Relaxed structures: PdSnF6

In PdSnF6, one Sn atom in 4 was replaced by V, In or Pb. All runs used one cell of 32 atoms, in which the atoms and the lattice relaxed.

PdSnF6 (R-3), relaxed in r2SCAN:
{"group": "R-3", "cell": {"a": 5.276, "c": 14.568}, "sites": [["F", "18f", 0.0133, 0.3767, 0.2456], ["Pd", "3a", 0, 0, 0], ["Sn", "3b", 0, 0, 0.5]]}

PdSnF6 (R-3), relaxed in PBEsol:
{"group": "R-3", "cell": {"a": 5.561, "c": 14.298}, "sites": [["F", "18f", 0.0091, 0.592, 0.247], ["Pd", "3a", 0, 0, 0], ["Sn", "3b", 0, 0, 0.5]]}

V substituting for Sn in PdSnF6 (R-3), 1 in 4, spin-polarized, relaxed in r2SCAN:
{"group": "R-3", "cell": {"a": 10.311, "c": 14.397}, "sites": [["F", "18f", 0.0009, 0.3456, 0.4195], ["F", "18f", 0.0094, 0.8312, 0.7541], ["F", "18f", 0.01, 0.1757, 0.912], ["F", "18f", 0.0114, 0.861, 0.4253], ["Pd", "3a", 0, 0, 0], ["Pd", "9e", 0, 0.5, 0], ["Sn", "9d", 0, 0.5, 0.5], ["V", "3b", 0, 0, 0.5]]}

V substituting for Sn in PdSnF6 (R-3), 1 in 4, spin-polarized, relaxed in PBEsol:
{"group": "R-3", "cell": {"a": 10.489, "c": 14.298}, "sites": [["F", "18f", 0.0068, 0.3491, 0.4196], ["F", "18f", 0.0085, 0.826, 0.7531], ["F", "18f", 0.0146, 0.1744, 0.9129], ["F", "18f", 0.015, 0.8671, 0.4259], ["Pd", "3a", 0, 0, 0], ["Pd", "9e", 0, 0.5, 0], ["Sn", "9d", 0, 0.5, 0.5], ["V", "3b", 0, 0, 0.5]]}

In substituting for Sn in PdSnF6 (R-3), 1 in 4, relaxed in r2SCAN:
{"group": "R-3", "cell": {"a": 10.38, "c": 14.362}, "sites": [["F", "18f", 0.0032, 0.6863, 0.9068], ["F", "18f", 0.0084, 0.1645, 0.9054], ["F", "18f", 0.0162, 0.8256, 0.7406], ["F", "18f", 0.0254, 0.8496, 0.4163], ["In", "3b", 0, 0, 0.5], ["Pd", "3a", 0, 0, 0], ["Pd", "9e", 0, 0.5, 0], ["Sn", "9d", 0, 0.5, 0.5]]}

In substituting for Sn in PdSnF6 (R-3), 1 in 4, relaxed in PBEsol:
{"group": "R-3", "cell": {"a": 10.767, "c": 14.315}, "sites": [["F", "18f", 0.0055, 0.3139, 0.7546], ["F", "18f", 0.0083, 0.816, 0.7528], ["F", "18f", 0.0268, 0.172, 0.9144], ["F", "18f", 0.0337, 0.8605, 0.4153], ["In", "3b", 0, 0, 0.5], ["Pd", "3a", 0, 0, 0], ["Pd", "9e", 0, 0.5, 0], ["Sn", "9d", 0, 0.5, 0.5]]}

Pb substituting for Sn in PdSnF6 (R-3), 1 in 4, relaxed in r2SCAN:
{"group": "R-3", "cell": {"a": 10.274, "c": 15.179}, "sites": [["F", "18f", 0.0004, 0.1792, 0.6034], ["F", "18f", 0.0069, 0.8268, 0.7585], ["F", "18f", 0.0092, 0.6877, 0.2339], ["F", "18f", 0.0276, 0.1755, 0.9171], ["Pb", "3b", 0, 0, 0.5], ["Pd", "3a", 0, 0, 0], ["Pd", "9e", 0, 0.5, 0], ["Sn", "9d", 0, 0.5, 0.5]]}

Pb substituting for Sn in PdSnF6 (R-3), 1 in 4, relaxed in PBEsol:
{"group": "R-3", "cell": {"a": 10.76, "c": 14.741}, "sites": [["F", "18f", 0.0065, 0.6977, 0.2363], ["F", "18f", 0.0092, 0.8144, 0.753], ["F", "18f", 0.0158, 0.834, 0.4014], ["F", "18f", 0.0377, 0.1732, 0.9164], ["Pb", "3b", 0, 0, 0.5], ["Pd", "3a", 0, 0, 0], ["Pd", "9e", 0, 0.5, 0], ["Sn", "9d", 0, 0.5, 0.5]]}
